Relaxed structures: I-42d MgSiAs2(100) on Fd-3m Si(110)

2 cells of MgSiAs2(100) on 6 of Si(110), with [001] along [001]; the film is strained by +1.8% and −2.4% in the plane and +0.2% along its normal. The learned potential PET-MAD placed the film on the substrate, for up to three pairs of terminations. DFT then relaxed up to 6 Å on each side of the interface, with the rest of the substrate held and the rest of the film rigid, and the same atoms of each slab alone.

The interface (64 As, 12 H, 32 Mg and 176 Si atoms), relaxed in r2SCAN+rVV10:
284
Lattice="0 10.862 0 -11.5209 0 0 0 0 60.48" pbc="T T F"
H -11.513 2.223 6.694
H -7.673 2.223 6.694
H -3.832 2.223 6.694
H -9.589 4.58 6.694
H -5.749 4.58 6.694
H -1.909 4.58 6.694
H -11.513 7.654 6.694
H -7.673 7.654 6.694
H -3.832 7.654 6.694
H -9.589 10.011 6.694
H -5.749 10.011 6.694
H -1.909 10.011 6.694
Si -9.593 0.02 7.909
Si -5.753 0.02 7.909
Si -1.913 0.02 7.909
Si -11.513 1.355 7.911
Si -7.672 1.355 7.911
Si -3.832 1.355 7.911
Si -9.593 5.451 7.909
Si -5.753 5.451 7.909
Si -1.913 5.451 7.909
Si -11.513 6.786 7.911
Si -7.672 6.786 7.911
Si -3.832 6.786 7.911
Si -11.515 2.723 9.81
Si -7.675 2.723 9.81
Si -3.834 2.723 9.81
Si -9.594 4.077 9.809
Si -5.754 4.077 9.809
Si -1.914 4.077 9.809
Si -11.515 8.154 9.81
Si -7.675 8.154 9.81
Si -3.834 8.154 9.81
Si -9.594 9.508 9.809
Si -5.754 9.508 9.809
Si -1.914 9.508 9.809
Si -9.599 0.004 11.724
Si -5.758 0.004 11.724
Si -1.918 0.004 11.724
Si -11.517 1.359 11.722
Si -7.677 1.359 11.722
Si -3.836 1.359 11.722
Si -9.599 5.435 11.724
Si -5.758 5.435 11.724
Si -1.918 5.435 11.724
Si -11.517 6.79 11.722
Si -7.677 6.79 11.722
Si -3.836 6.79 11.722
Si -7.681 2.716 13.637
Si -3.84 2.716 13.637
Si 0 2.716 13.637
Si -9.601 4.073 13.637
Si -5.76 4.073 13.637
Si -1.92 4.073 13.637
Si -7.681 8.146 13.637
Si -3.84 8.146 13.637
Si 0 8.146 13.637
Si -9.601 9.504 13.637
Si -5.76 9.504 13.637
Si -1.92 9.504 13.637
Si -9.601 0 15.557
Si -5.76 0 15.557
Si -1.92 0 15.557
Si -7.681 1.358 15.557
Si -3.84 1.358 15.557
Si 0 1.358 15.557
Si -9.601 5.431 15.557
Si -5.76 5.431 15.557
Si -1.92 5.431 15.557
Si -7.681 6.789 15.557
Si -3.84 6.789 15.557
Si 0 6.789 15.557
Si -7.681 2.716 17.477
Si -3.84 2.716 17.477
Si 0 2.716 17.477
Si -9.601 4.073 17.477
Si -5.76 4.073 17.477
Si -1.92 4.073 17.477
Si -7.681 8.146 17.477
Si -3.84 8.146 17.477
Si 0 8.146 17.477
Si -9.601 9.504 17.477
Si -5.76 9.504 17.477
Si -1.92 9.504 17.477
Si -9.601 0 19.397
Si -5.76 0 19.397
Si -1.92 0 19.397
Si -7.681 1.358 19.397
Si -3.84 1.358 19.397
Si 0 1.358 19.397
Si -9.601 5.431 19.397
Si -5.76 5.431 19.397
Si -1.92 5.431 19.397
Si -7.681 6.789 19.397
Si -3.84 6.789 19.397
Si 0 6.789 19.397
Si -7.681 2.716 21.318
Si -3.84 2.716 21.318
Si 0 2.716 21.318
Si -9.601 4.073 21.318
Si -5.76 4.073 21.318
Si -1.92 4.073 21.318
Si -7.681 8.146 21.318
Si -3.84 8.146 21.318
Si 0 8.146 21.318
Si -9.601 9.504 21.318
Si -5.76 9.504 21.318
Si -1.92 9.504 21.318
Si -9.601 0 23.238
Si -5.76 0 23.238
Si -1.92 0 23.238
Si -7.681 1.358 23.238
Si -3.84 1.358 23.238
Si 0 1.358 23.238
Si -9.601 5.431 23.238
Si -5.76 5.431 23.238
Si -1.92 5.431 23.238
Si -7.681 6.789 23.238
Si -3.84 6.789 23.238
Si 0 6.789 23.238
Si -7.654 2.735 25.121
Si -9.591 4.048 25.119
Si -9.627 9.477 25.128
Si -5.75 9.485 25.116
Si -1.926 9.491 25.14
Si -3.842 2.734 25.153
Si -0.006 2.709 25.201
Si -5.761 4.112 25.241
Si -1.912 4.086 25.172
Si -3.856 8.104 25.209
Si -0.021 8.126 25.159
Si -7.669 8.151 25.164
Si -9.644 0.058 26.976
Si -7.694 1.325 26.975
Si -3.813 1.287 27.003
Si -9.551 5.447 26.968
Si -5.767 10.838 27.011
Si -1.928 5.421 27.111
Si -11.466 6.752 27.059
Si -7.7 6.858 27.128
Si -1.875 10.838 27.053
Si -0.016 1.455 27.225
Si -3.861 6.744 27.182
Si -5.828 5.4 27.295
Si -3.805 2.71 28.84
Si -5.755 9.326 28.804
Si -1.834 9.332 28.839
Si -9.562 9.569 28.843
Si -7.968 2.645 28.868
Si -9.536 4.371 29.005
Si -11.417 8.011 29.048
Si -0.011 3.071 29.077
Si -5.892 3.774 29.229
Si -2.015 4.264 29.164
Si -3.771 8.023 29.171
Si -7.741 8.084 29.191
As -9.194 1.072 30.291
As -0.86 10.681 30.456
As -5.76 10.524 30.813
As -4.105 1.481 30.877
Mg -8.511 6.053 30.899
Mg -2.347 6.124 31.045
Si -10.976 2.58 31.326
Si -5.419 3.349 31.64
Mg -11.111 8.673 31.6
Mg -4.916 8.134 31.669
Si -7.685 0.44 31.897
Si -2.302 0.372 32.076
As -9.848 4.47 32.607
As -3.904 4.734 32.812
As -9.128 9.775 32.976
As -0.836 1.862 33.102
As -6.748 6.989 33.136
As -6.732 2.121 33.179
As -0.944 7.127 33.193
As -3.612 9.711 33.261
Si -10.968 5.71 34.343
Mg -10.812 0.312 34.495
Mg -5.202 0.469 34.541
Mg -2.417 3.338 34.51
Si -5.202 5.823 34.459
Si -8.003 8.434 34.52
Mg -8.37 3.492 34.56
Si -2.26 8.448 34.628
As -9.524 7.069 35.691
As -3.759 7.1 35.805
As -6.376 4.455 35.974
As -0.616 4.455 35.974
As -6.772 9.89 35.972
As -1.012 9.89 35.972
As -9.453 1.742 36.19
As -3.692 1.742 36.19
Si -8.013 0.379 37.455
Si -2.252 0.379 37.455
Si -10.895 3.103 37.455
Si -5.135 3.103 37.455
Mg -8.012 5.823 37.453
Mg -2.251 5.823 37.453
Mg -10.895 8.524 37.452
Mg -5.135 8.524 37.452
As -6.575 1.742 38.718
As -0.814 1.742 38.718
As -9.652 4.459 38.93
As -3.892 4.459 38.93
As -9.256 9.886 38.931
As -3.496 9.886 38.931
As -6.572 7.173 39.147
As -0.812 7.173 39.147
Mg -10.892 0.392 40.411
Mg -5.131 0.392 40.411
Mg -8.015 3.092 40.409
Mg -2.255 3.092 40.409
Si -10.893 5.81 40.412
Si -5.133 5.81 40.412
Si -8.015 8.534 40.412
Si -2.255 8.534 40.412
As -9.455 7.173 41.675
As -3.695 7.173 41.675
As -6.376 4.455 41.888
As -0.616 4.455 41.888
As -6.772 9.89 41.887
As -1.012 9.89 41.887
As -9.453 1.742 42.104
As -3.692 1.742 42.104
Si -8.013 0.379 43.369
Si -2.252 0.379 43.369
Si -10.895 3.103 43.37
Si -5.135 3.103 43.37
Mg -8.012 5.823 43.368
Mg -2.251 5.823 43.368
Mg -10.895 8.524 43.367
Mg -5.135 8.524 43.367
As -6.575 1.742 44.632
As -0.814 1.742 44.632
As -9.652 4.459 44.844
As -3.892 4.459 44.844
As -9.256 9.886 44.845
As -3.496 9.886 44.845
As -6.572 7.173 45.061
As -0.812 7.173 45.061
Mg -10.892 0.392 46.325
Mg -5.131 0.392 46.325
Mg -8.015 3.092 46.324
Mg -2.255 3.092 46.324
Si -10.893 5.81 46.326
Si -5.133 5.81 46.326
Si -8.015 8.534 46.327
Si -2.255 8.534 46.327
As -9.455 7.173 47.589
As -3.695 7.173 47.589
As -6.376 4.455 47.802
As -0.616 4.455 47.802
As -6.772 9.89 47.801
As -1.012 9.89 47.801
As -9.453 1.742 48.018
As -3.692 1.742 48.018
Mg -10.718 8.678 49.153
Mg -4.958 8.678 49.153
Si -8.047 0.387 49.313
Si -2.287 0.387 49.313
Si -10.891 3.082 49.296
Si -5.13 3.082 49.296
Mg -8.08 5.769 49.298
Mg -2.32 5.769 49.298
As -6.571 1.711 50.615
As -0.81 1.711 50.615
As -6.372 7.229 50.638
As -0.612 7.229 50.638
As -9.753 4.376 50.89
As -3.992 4.376 50.89
As -9.161 9.877 50.881
As -3.401 9.877 50.881
Mg -11.498 10.405 51.882
Mg -5.737 10.405 51.882
Mg -7.611 3.648 52.048
Mg -1.85 3.648 52.048
Si -10.873 6.031 52.213
Si -5.112 6.031 52.213
Si -7.603 8.554 52.152
Si -1.843 8.554 52.152
As -8.841 7.004 53.531
As -3.081 7.004 53.531
As -6.873 5.4 53.803
As -1.113 5.4 53.803

The strained slab of I-42d MgSiAs2(100) alone (64 As, 32 Mg and 32 Si atoms), relaxed in r2SCAN+rVV10:
128
Lattice="0 10.862 0 -11.5209 0 0 0 0 38.4" pbc="T T F"
As -7.485 9.175 7.299
As -0.362 10.749 7.352
As -9.928 1.403 7.592
As -3.563 1.8 7.649
Mg -2 3.778 8.523
Si -8.294 10.806 8.731
Si -11.014 3.219 8.854
Mg -5.488 9.076 8.912
Si -1.937 0.63 8.989
Mg -8.472 7.254 8.959
Mg -0.023 8.931 9.166
Si -5.004 2.539 9.289
As -6.897 1.525 10.047
As -4.082 4.512 10.102
As -9.538 4.757 10.051
As -3.34 9.914 10.166
As -1.066 6.925 10.422
As -0.765 1.994 10.484
As -9.405 9.646 10.458
As -6.461 7.278 10.593
Mg -5.089 0.355 11.746
Mg -8.105 3.232 11.696
Si -10.916 5.814 11.691
Si -5.117 5.827 11.836
Si -2.245 8.488 11.751
Mg -10.886 0.386 11.883
Mg -2.439 3.317 11.867
Si -8.014 8.459 11.915
As -9.51 7.107 13.084
As -3.684 7.191 13.079
As -6.377 4.467 13.265
As -0.617 4.467 13.265
As -6.773 9.901 13.264
As -1.013 9.901 13.264
As -9.454 1.754 13.481
As -3.693 1.754 13.481
Si -8.014 0.39 14.746
Si -2.253 0.39 14.746
Si -10.896 3.114 14.747
Si -5.136 3.114 14.747
Mg -8.013 5.834 14.745
Mg -2.252 5.834 14.745
Mg -10.896 8.535 14.744
Mg -5.136 8.535 14.744
As -6.576 1.753 16.009
As -0.815 1.753 16.009
As -9.653 4.47 16.221
As -3.893 4.47 16.221
As -9.257 9.898 16.223
As -3.497 9.898 16.223
As -6.573 7.185 16.439
As -0.813 7.185 16.439
Mg -10.893 0.403 17.702
Mg -5.133 0.403 17.702
Mg -8.016 3.104 17.701
Mg -2.256 3.104 17.701
Si -10.894 5.821 17.703
Si -5.133 5.821 17.703
Si -8.016 8.545 17.704
Si -2.256 8.545 17.704
As -9.456 7.184 18.967
As -3.696 7.184 18.967
As -6.377 4.467 19.18
As -0.617 4.467 19.18
As -6.773 9.901 19.178
As -1.013 9.901 19.178
As -9.454 1.754 19.396
As -3.693 1.754 19.396
Si -8.014 0.39 20.661
Si -2.253 0.39 20.661
Si -10.896 3.114 20.661
Si -5.136 3.114 20.661
Mg -8.013 5.834 20.66
Mg -2.252 5.834 20.66
Mg -10.896 8.535 20.658
Mg -5.136 8.535 20.658
As -6.576 1.753 21.924
As -0.815 1.753 21.924
As -9.653 4.47 22.136
As -3.893 4.47 22.136
As -9.257 9.898 22.137
As -3.497 9.898 22.137
As -6.573 7.185 22.353
As -0.813 7.185 22.353
Mg -10.893 0.403 23.617
Mg -5.133 0.403 23.617
Mg -8.016 3.104 23.616
Mg -2.256 3.104 23.616
Si -10.894 5.821 23.618
Si -5.133 5.821 23.618
Si -8.016 8.545 23.618
Si -2.256 8.545 23.618
As -9.456 7.184 24.881
As -3.696 7.184 24.881
As -6.377 4.467 25.094
As -0.617 4.467 25.094
As -6.773 9.901 25.093
As -1.013 9.901 25.093
As -9.454 1.754 25.31
As -3.693 1.754 25.31
Mg -10.719 8.689 26.445
Mg -4.959 8.689 26.445
Si -8.048 0.399 26.605
Si -2.288 0.399 26.605
Si -10.892 3.094 26.587
Si -5.131 3.094 26.587
Mg -8.081 5.78 26.59
Mg -2.321 5.78 26.59
As -6.572 1.722 27.906
As -0.811 1.722 27.906
As -6.373 7.241 27.929
As -0.613 7.241 27.929
As -9.754 4.387 28.182
As -3.993 4.387 28.182
As -9.162 9.888 28.173
As -3.402 9.888 28.173
Mg -11.499 10.416 29.173
Mg -5.738 10.416 29.173
Mg -7.612 3.66 29.34
Mg -1.851 3.66 29.34
Si -7.604 8.565 29.444
Si -1.844 8.565 29.444
Si -10.874 6.042 29.504
Si -5.113 6.042 29.504
As -8.842 7.015 30.822
As -3.082 7.015 30.822
As -6.874 5.411 31.095
As -1.114 5.411 31.095

The interface (64 As, 12 H, 32 Mg and 176 Si atoms), relaxed in r2SCAN+rVV10:
284
Lattice="0 10.862 0 -11.5209 0 0 0 0 60.48" pbc="T T F"
H -11.513 2.223 6.733
H -7.673 2.223 6.733
H -3.832 2.223 6.733
H -9.589 4.58 6.733
H -5.749 4.58 6.733
H -1.909 4.58 6.733
H -11.513 7.654 6.733
H -7.673 7.654 6.733
H -3.832 7.654 6.733
H -9.589 10.011 6.733
H -5.749 10.011 6.733
H -1.909 10.011 6.733
Si -9.593 0.02 7.948
Si -5.753 0.02 7.948
Si -1.913 0.02 7.948
Si -11.513 1.355 7.95
Si -7.672 1.355 7.95
Si -3.832 1.355 7.95
Si -9.593 5.451 7.948
Si -5.753 5.451 7.948
Si -1.913 5.451 7.948
Si -11.513 6.786 7.95
Si -7.672 6.786 7.95
Si -3.832 6.786 7.95
Si -11.515 2.723 9.849
Si -7.675 2.723 9.849
Si -3.834 2.723 9.849
Si -9.594 4.077 9.848
Si -5.754 4.077 9.848
Si -1.914 4.077 9.848
Si -11.515 8.154 9.849
Si -7.675 8.154 9.849
Si -3.834 8.154 9.849
Si -9.594 9.508 9.848
Si -5.754 9.508 9.848
Si -1.914 9.508 9.848
Si -9.599 0.004 11.763
Si -5.758 0.004 11.763
Si -1.918 0.004 11.763
Si -11.517 1.359 11.761
Si -7.677 1.359 11.761
Si -3.836 1.359 11.761
Si -9.599 5.435 11.763
Si -5.758 5.435 11.763
Si -1.918 5.435 11.763
Si -11.517 6.79 11.761
Si -7.677 6.79 11.761
Si -3.836 6.79 11.761
Si -7.681 2.716 13.676
Si -3.84 2.716 13.676
Si 0 2.716 13.676
Si -9.601 4.073 13.676
Si -5.76 4.073 13.676
Si -1.92 4.073 13.676
Si -7.681 8.146 13.676
Si -3.84 8.146 13.676
Si 0 8.146 13.676
Si -9.601 9.504 13.676
Si -5.76 9.504 13.676
Si -1.92 9.504 13.676
Si -9.601 0 15.596
Si -5.76 0 15.596
Si -1.92 0 15.596
Si -7.681 1.358 15.596
Si -3.84 1.358 15.596
Si 0 1.358 15.596
Si -9.601 5.431 15.596
Si -5.76 5.431 15.596
Si -1.92 5.431 15.596
Si -7.681 6.789 15.596
Si -3.84 6.789 15.596
Si 0 6.789 15.596
Si -7.681 2.716 17.516
Si -3.84 2.716 17.516
Si 0 2.716 17.516
Si -9.601 4.073 17.516
Si -5.76 4.073 17.516
Si -1.92 4.073 17.516
Si -7.681 8.146 17.516
Si -3.84 8.146 17.516
Si 0 8.146 17.516
Si -9.601 9.504 17.516
Si -5.76 9.504 17.516
Si -1.92 9.504 17.516
Si -9.601 0 19.437
Si -5.76 0 19.437
Si -1.92 0 19.437
Si -7.681 1.358 19.437
Si -3.84 1.358 19.437
Si 0 1.358 19.437
Si -9.601 5.431 19.437
Si -5.76 5.431 19.437
Si -1.92 5.431 19.437
Si -7.681 6.789 19.437
Si -3.84 6.789 19.437
Si 0 6.789 19.437
Si -7.681 2.716 21.357
Si -3.84 2.716 21.357
Si 0 2.716 21.357
Si -9.601 4.073 21.357
Si -5.76 4.073 21.357
Si -1.92 4.073 21.357
Si -7.681 8.146 21.357
Si -3.84 8.146 21.357
Si 0 8.146 21.357
Si -9.601 9.504 21.357
Si -5.76 9.504 21.357
Si -1.92 9.504 21.357
Si -9.601 0 23.277
Si -5.76 0 23.277
Si -1.92 0 23.277
Si -7.681 1.358 23.277
Si -3.84 1.358 23.277
Si 0 1.358 23.277
Si -9.601 5.431 23.277
Si -5.76 5.431 23.277
Si -1.92 5.431 23.277
Si -7.681 6.789 23.277
Si -3.84 6.789 23.277
Si 0 6.789 23.277
Si -7.696 2.775 25.146
Si -1.881 9.43 25.111
Si -5.761 9.456 25.149
Si -11.501 2.722 25.225
Si -3.852 2.755 25.165
Si -9.619 4.116 25.239
Si -1.918 4.091 25.186
Si -7.7 8.133 25.218
Si -3.835 8.131 25.166
Si -5.762 4.119 25.262
Si -11.489 8.075 25.285
Si -9.605 9.499 25.251
Si -1.862 0.003 26.904
Si -5.755 0.008 26.984
Si -3.812 1.31 26.992
Si -7.638 1.384 26.999
Si -2.023 5.435 27.104
Si -7.638 6.686 27.117
Si -3.926 6.898 27.132
Si -11.473 1.336 27.154
Si -9.548 10.83 27.227
Si -9.597 5.361 27.277
Si -5.716 5.363 27.287
Si -0.045 6.727 27.306
Si -1.997 9.647 28.84
Si -1.93 4.08 29.007
Si -7.597 8.137 28.982
Si -5.893 9.718 29.012
Si -3.496 2.288 29.072
Si -7.582 2.445 29.069
Si -0.054 2.726 29.061
Si -3.935 8.331 29.068
Si -9.535 3.865 29.191
Si -0.147 8.227 29.224
Si -9.595 9.325 29.179
Mg -6.649 5.534 29.865
Si -5.45 2.973 30.205
Mg -2.767 6.278 30.161
Si -2.388 0.554 30.331
Si -7.158 0.474 30.381
As -0.601 1.797 31.167
As -9.077 5.037 31.195
As -9.078 10.291 31.302
As -4.26 4.686 31.419
As -0.764 7.348 31.459
As -6.259 7.811 31.461
As -3.699 10.021 31.655
As -6.224 1.775 32.02
Mg -2.153 3.4 32.569
Si -10.675 6.027 32.674
Si -8.005 8.706 32.768
Mg -10.811 0.55 32.923
Mg -8.043 3.357 32.887
Si -5.291 6.084 32.937
Si -2.215 8.78 32.859
Mg -4.818 0.374 33.516
As -3.636 7.336 34.099
As -9.41 7.389 34.08
As -0.491 4.697 34.19
As -6.409 4.668 34.439
As -6.838 9.969 34.417
As -0.945 10.072 34.379
As -9.402 1.953 34.582
As -3.44 2.158 34.61
Si -7.939 0.613 35.837
Si -2.178 0.613 35.837
Si -10.821 3.337 35.837
Si -5.061 3.337 35.837
Mg -7.938 6.057 35.835
Mg -2.177 6.057 35.835
Mg -10.821 8.758 35.834
Mg -5.061 8.758 35.834
As -6.501 1.976 37.1
As -0.74 1.976 37.1
As -9.578 4.693 37.312
As -3.818 4.693 37.312
As -9.182 10.12 37.313
As -3.422 10.12 37.313
As -6.498 7.407 37.529
As -0.738 7.407 37.529
Mg -10.818 0.626 38.793
Mg -5.057 0.626 38.793
Mg -7.941 3.327 38.791
Mg -2.18 3.327 38.791
Si -10.819 6.044 38.794
Si -5.058 6.044 38.794
Si -7.941 8.768 38.794
Si -2.18 8.768 38.794
As -9.381 7.407 40.057
As -3.621 7.407 40.057
As -6.302 4.689 40.27
As -0.541 4.689 40.27
As -6.698 10.124 40.269
As -0.938 10.124 40.269
As -9.379 1.976 40.486
As -3.618 1.976 40.486
Mg -7.938 6.057 41.75
Mg -2.177 6.057 41.75
Mg -10.821 8.758 41.749
Mg -5.061 8.758 41.749
Si -7.939 0.613 41.751
Si -2.178 0.613 41.751
Si -10.821 3.337 41.752
Si -5.061 3.337 41.752
As -6.501 1.976 43.014
As -0.74 1.976 43.014
As -9.578 4.693 43.226
As -3.818 4.693 43.226
As -9.182 10.12 43.227
As -3.422 10.12 43.227
As -6.498 7.407 43.443
As -0.738 7.407 43.443
Mg -10.818 0.626 44.707
Mg -5.057 0.626 44.707
Mg -7.941 3.327 44.706
Mg -2.18 3.327 44.706
Si -10.819 6.044 44.708
Si -5.058 6.044 44.708
Si -7.941 8.768 44.709
Si -2.18 8.768 44.709
As -9.381 7.407 45.971
As -3.621 7.407 45.971
As -6.302 4.689 46.184
As -0.541 4.689 46.184
As -6.698 10.124 46.183
As -0.938 10.124 46.183
As -9.379 1.976 46.4
As -3.618 1.976 46.4
Si -7.939 0.613 47.665
Si -2.178 0.613 47.665
Si -10.821 3.337 47.666
Si -5.061 3.337 47.666
Mg -7.938 6.057 47.664
Mg -2.177 6.057 47.664
Mg -10.821 8.758 47.663
Mg -5.061 8.758 47.663
As -6.51 1.977 48.942
As -0.749 1.977 48.942
As -9.505 4.647 49.063
As -3.744 4.647 49.063
As -9.222 10.135 49.17
As -3.461 10.135 49.17
As -6.46 7.409 49.392
As -0.7 7.409 49.392
Si -10.694 6 50.531
Si -4.934 6 50.531
Mg -11.004 0.547 50.711
Mg -5.244 0.547 50.711
Mg -8.003 3.267 50.691
Mg -2.242 3.267 50.691
Si -7.943 8.813 50.69
Si -2.182 8.813 50.69
As -6.045 4.502 52.043
As -0.284 4.502 52.043
As -9.113 7.084 51.957
As -3.352 7.084 51.957
As -10.101 2.63 52.223
As -4.34 2.63 52.223
Mg -11.199 8.477 52.16
Mg -5.439 8.477 52.16
As -7.079 10.324 52.259
As -1.318 10.324 52.259
Si -10.12 4.332 53.741
Si -4.359 4.332 53.741

The strained slab of I-42d MgSiAs2(100) alone (64 As, 32 Mg and 32 Si atoms), relaxed in r2SCAN+rVV10:
128
Lattice="0 10.862 0 -11.5209 0 0 0 0 38.4" pbc="T T F"
Si -6.911 10.132 7.309
As -1.051 1.973 8.128
Mg -2.814 6.781 8.057
Mg -7.022 5.318 8.235
As -4.271 4.723 8.511
As -6.991 1.204 8.588
As -9.38 4.365 8.679
As -3.242 9.594 8.656
As -8.858 10.369 8.718
As -0.454 7.378 8.922
As -6.352 7.685 8.968
Si -1.562 0.181 9.26
Mg -10.274 1.889 9.298
Mg -2.311 3.376 10.021
Mg -4.981 0.251 10.142
Si -10.607 5.809 10.13
Si -5.022 6.103 10.24
Si -2.042 8.431 10.345
Si -7.979 8.745 10.308
Mg -7.811 3.135 10.427
As -9.384 7.305 11.493
As -0.863 10.17 11.489
As -0.494 4.572 11.601
As -3.572 7.276 11.62
As -6.234 4.665 11.71
As -3.609 1.877 11.823
As -6.667 10.008 11.762
As -9.464 1.768 11.894
Mg -7.894 5.982 13.149
Mg -2.134 5.982 13.149
Mg -10.778 8.682 13.148
Mg -5.018 8.682 13.148
Si -7.896 0.538 13.15
Si -2.135 0.538 13.15
Si -10.778 3.262 13.151
Si -5.018 3.262 13.151
As -6.458 1.901 14.414
As -0.697 1.901 14.414
As -9.535 4.618 14.625
As -3.775 4.618 14.625
As -9.139 10.045 14.627
As -3.379 10.045 14.627
As -6.455 7.332 14.843
As -0.695 7.332 14.843
Mg -10.775 0.551 16.106
Mg -5.014 0.551 16.106
Mg -7.898 3.252 16.105
Mg -2.137 3.252 16.105
Si -10.776 5.969 16.108
Si -5.015 5.969 16.108
Si -7.898 8.693 16.108
Si -2.137 8.693 16.108
As -9.338 7.332 17.371
As -3.577 7.332 17.371
As -6.259 4.614 17.584
As -0.498 4.614 17.584
As -6.655 10.049 17.583
As -0.895 10.049 17.583
As -9.335 1.901 17.8
As -3.575 1.901 17.8
Si -7.896 0.538 19.065
Si -2.135 0.538 19.065
Si -10.778 3.262 19.065
Si -5.018 3.262 19.065
Mg -7.894 5.982 19.064
Mg -2.134 5.982 19.064
Mg -10.778 8.682 19.062
Mg -5.018 8.682 19.062
As -6.458 1.901 20.328
As -0.697 1.901 20.328
As -9.535 4.618 20.54
As -3.775 4.618 20.54
As -9.139 10.045 20.541
As -3.379 10.045 20.541
As -6.455 7.332 20.757
As -0.695 7.332 20.757
Mg -10.775 0.551 22.021
Mg -5.014 0.551 22.021
Mg -7.898 3.252 22.02
Mg -2.137 3.252 22.02
Si -10.776 5.969 22.022
Si -5.015 5.969 22.022
Si -7.898 8.693 22.023
Si -2.137 8.693 22.023
As -9.338 7.332 23.285
As -3.577 7.332 23.285
As -6.259 4.614 23.498
As -0.498 4.614 23.498
As -6.655 10.049 23.497
As -0.895 10.049 23.497
As -9.335 1.901 23.714
As -3.575 1.901 23.714
Si -7.896 0.538 24.979
Si -2.135 0.538 24.979
Si -10.778 3.262 24.98
Si -5.018 3.262 24.98
Mg -7.894 5.982 24.978
Mg -2.134 5.982 24.978
Mg -10.778 8.682 24.977
Mg -5.018 8.682 24.977
As -6.467 1.902 26.256
As -0.706 1.902 26.256
As -9.461 4.572 26.377
As -3.701 4.572 26.377
As -9.179 10.06 26.484
As -3.418 10.06 26.484
As -6.417 7.334 26.705
As -0.656 7.334 26.705
Si -10.651 5.925 27.844
Si -4.891 5.925 27.844
Mg -10.961 0.472 28.025
Mg -5.2 0.472 28.025
Mg -7.96 3.192 28.005
Mg -2.199 3.192 28.005
Si -7.9 8.738 28.004
Si -2.139 8.738 28.004
As -9.069 7.009 29.27
As -3.309 7.009 29.27
As -6.002 4.427 29.357
As -0.241 4.427 29.357
As -10.058 2.555 29.536
As -4.297 2.555 29.536
Mg -11.156 8.402 29.474
Mg -5.396 8.402 29.474
As -7.036 10.249 29.572
As -1.275 10.249 29.572
Si -10.076 4.257 31.054
Si -4.316 4.257 31.054
